Relaxed surfaces of Li2ZrCl6 (R-3)

Miller indices refer to the conventional cell with roughly a = 6.3 Å, c = 17.6 Å. A slab's termination, or an adsorbate's site, needn't be the most stable one. Unless it was free, the lattice is the bulk crystal's, which may come from another functional.

A (0001) slab (18 Cl, 6 Li and 3 Zr atoms), relaxed in r2SCAN+rVV10:
27
Lattice="6.3075 0 0 -3.1538 5.4625 0 0 0 29.4539" pbc="T T F"
Cl 1.02 1.77 7.486
Cl -2.131 3.694 7.486
Cl 1.111 5.461 7.486
Zr 0 0 8.884
Li 3.154 1.821 8.88
Li 0 3.642 8.882
Cl 2.044 0.004 10.279
Cl 5.282 1.769 10.279
Cl 2.135 3.69 10.279
Cl 1.027 1.874 13.331
Cl -2.044 3.637 13.331
Cl 1.018 5.415 13.331
Li 0 0 14.724
Li 3.154 1.821 14.73
Zr 0 3.642 14.727
Cl -1.018 1.869 16.123
Cl 2.044 3.647 16.123
Cl -1.027 5.41 16.123
Cl 4.179 0.052 19.174
Cl 1.109 1.817 19.174
Cl 4.173 3.593 19.174
Li 0 0 20.574
Zr 3.154 1.821 20.569
Li 0 3.642 20.572
Cl 2.134 0.051 21.968
Cl 5.197 1.822 21.968
Cl 2.131 3.589 21.968

A (10-17) slab (30 Cl, 10 Li and 5 Zr atoms), relaxed in r2SCAN+rVV10:
45
Lattice="6.3075 0 0 -3.1538 14.0165 0 0 0 28.0999" pbc="T T F"
Cl 1.957 12.911 7.567
Cl 1.972 0.62 8.155
Li -0.03 12.668 8.89
Cl 5.257 2.146 8.959
Zr 3.127 13.933 9.458
Cl 2.12 3.95 9.747
Cl -2.024 11.834 9.943
Li 3.134 1.69 10.249
Cl -1.121 5.544 10.486
Cl 1.122 13.443 10.842
Li -0.013 3.267 10.975
Cl 2.126 7.167 11.227
Cl 1.014 1.01 11.454
Zr 3.143 4.968 11.76
Cl -1.022 8.918 12.036
Cl 4.157 2.78 12.298
Li -0.007 6.617 12.513
Cl 2.046 10.515 12.782
Cl 1.1 4.388 13.025
Li 3.148 8.274 13.283
Cl -1.016 12.129 13.53
Cl 4.171 5.999 13.761
Zr 0 9.934 14.05
Cl 2.137 13.87 14.339
Cl 1.016 7.74 14.57
Li 3.16 11.595 14.817
Cl 2.054 1.464 15.075
Cl -2.046 9.354 15.318
Li 0.007 13.252 15.587
Cl 5.304 3.073 15.802
Cl 1.022 10.951 16.064
Zr 0.011 0.885 16.34
Cl 2.14 4.843 16.646
Cl -2.126 12.702 16.873
Li 3.167 2.586 17.124
Cl -1.122 6.426 17.258
Cl 4.275 0.309 17.614
Li 0.02 4.163 17.851
Cl 2.024 8.035 18.157
Cl 1.034 1.903 18.353
Zr 3.18 5.936 18.642
Cl 4.204 3.707 19.141
Li 0.03 7.201 19.21
Cl 1.182 5.233 19.945
Cl 4.351 6.958 20.533

A (01-15) slab (24 Cl, 8 Li and 4 Zr atoms), relaxed in r2SCAN+rVV10:
36
Lattice="6.3075 0 0 3.1538 10.8117 0 0 0 28.1015" pbc="T T F"
Cl 7.486 10.269 7.561
Cl 4.323 8.635 8.384
Li 3.165 10.692 8.833
Cl 7.349 7.238 9.39
Zr 6.321 9.516 9.579
Cl 2.002 0.845 9.775
Cl 4.172 5.553 10.419
Li 3.164 7.866 10.608
Cl 8.328 10.2 10.873
Cl 7.417 4.082 11.384
Li 6.311 6.403 11.542
Cl 5.287 8.703 11.706
Cl 4.178 2.586 12.352
Zr 3.154 4.833 12.563
Cl 2.136 7.075 12.784
Cl 1.019 0.976 13.409
Li 6.306 3.309 13.551
Cl 5.202 5.597 13.718
Cl 7.413 10.288 14.383
Li 3.155 1.765 14.55
Cl 2.135 4.097 14.693
Cl 4.171 8.811 15.317
Zr 6.307 0.24 15.538
Cl 5.283 2.488 15.749
Cl 7.328 7.183 16.396
Li 6.304 9.483 16.56
Cl 2.044 0.992 16.717
Cl 4.287 5.685 17.229
Li 3.144 8.02 17.494
Cl 8.443 10.333 17.682
Cl 7.459 4.229 18.326
Zr 6.294 6.37 18.522
Cl 5.266 8.647 18.712
Li 3.143 5.193 19.269
Cl 8.292 7.25 19.717
Cl 5.129 5.617 20.541

A (10-14) slab (24 Cl, 8 Li and 4 Zr atoms), relaxed in r2SCAN+rVV10:
36
Lattice="6.3075 0 0 0 9.3303 0 0 0 29.6315" pbc="T T F"
Cl 5.116 8.745 7.544
Cl 1.98 0.943 8.54
Li 3.132 8.185 8.77
Cl 1.137 7.117 9.58
Zr 6.288 9.27 9.631
Cl 5.264 2.225 9.689
Li 3.143 1.463 10.835
Cl 4.282 8.457 10.849
Cl 2.131 3.775 10.898
Cl 1.019 0.508 11.832
Li 6.298 2.813 11.927
Cl 5.197 5.129 12.005
Cl 4.163 2.011 13.084
Zr 3.15 4.268 13.105
Cl 2.133 6.525 13.13
Cl 1.106 3.391 14.183
Li 0.002 5.683 14.235
Cl 5.281 8.02 14.337
Cl 4.18 4.772 15.295
Cl 2.048 0.071 15.449
Li 3.152 7.109 15.397
Cl 5.298 1.451 16.548
Cl 1.021 6.268 16.501
Zr 0.004 8.524 16.526
Cl 4.264 7.664 17.627
Li 3.163 0.649 17.705
Cl 2.134 2.954 17.8
Cl 1.022 9.017 18.734
Li 0.011 1.999 18.796
Cl 5.179 4.336 18.782
Cl 4.197 1.236 19.942
Zr 3.173 3.522 20.001
Cl 2.017 5.675 20.051
Li 0.022 4.607 20.861
Cl 1.173 2.519 21.092
Cl 4.346 4.047 22.087

A (0001) slab (24 Cl, 8 Li and 4 Zr atoms), relaxed in r2SCAN+rVV10 with the first 12 atoms held:
36
Lattice="6.3075 0 0 -3.1538 5.4625 0 0 0 35.2855" pbc="T T F"
Li 0 0 14.725
Li 3.154 1.821 14.729
Zr 0 3.642 14.727
Cl -1.018 1.869 16.122
Cl 2.045 3.646 16.122
Cl -1.026 5.41 16.122
Cl 4.18 0.052 19.163
Cl 1.109 1.816 19.163
Cl 4.172 3.594 19.163
Li 0 0 20.561
Zr 3.154 1.821 20.559
Li 0 3.642 20.556
Cl 1.02 1.77 7.486
Cl -2.131 3.694 7.486
Cl 1.111 5.461 7.486
Zr 0 0 8.884
Li 3.154 1.821 8.88
Li 0 3.642 8.882
Cl 2.044 0.004 10.279
Cl 5.282 1.769 10.279
Cl 2.135 3.69 10.279
Cl 1.027 1.874 13.331
Cl -2.044 3.637 13.331
Cl 1.018 5.415 13.331
Cl 2.136 0.048 21.954
Cl 5.198 1.826 21.954
Cl 2.127 3.589 21.954
Cl 1.019 1.772 25.006
Cl -2.128 3.694 25.006
Cl 1.109 5.459 25.006
Zr 0 0 26.401
Li 3.154 1.821 26.404
Li 0 3.642 26.406
Cl 2.043 0.002 27.8
Cl 5.285 1.768 27.8
Cl 2.134 3.693 27.8
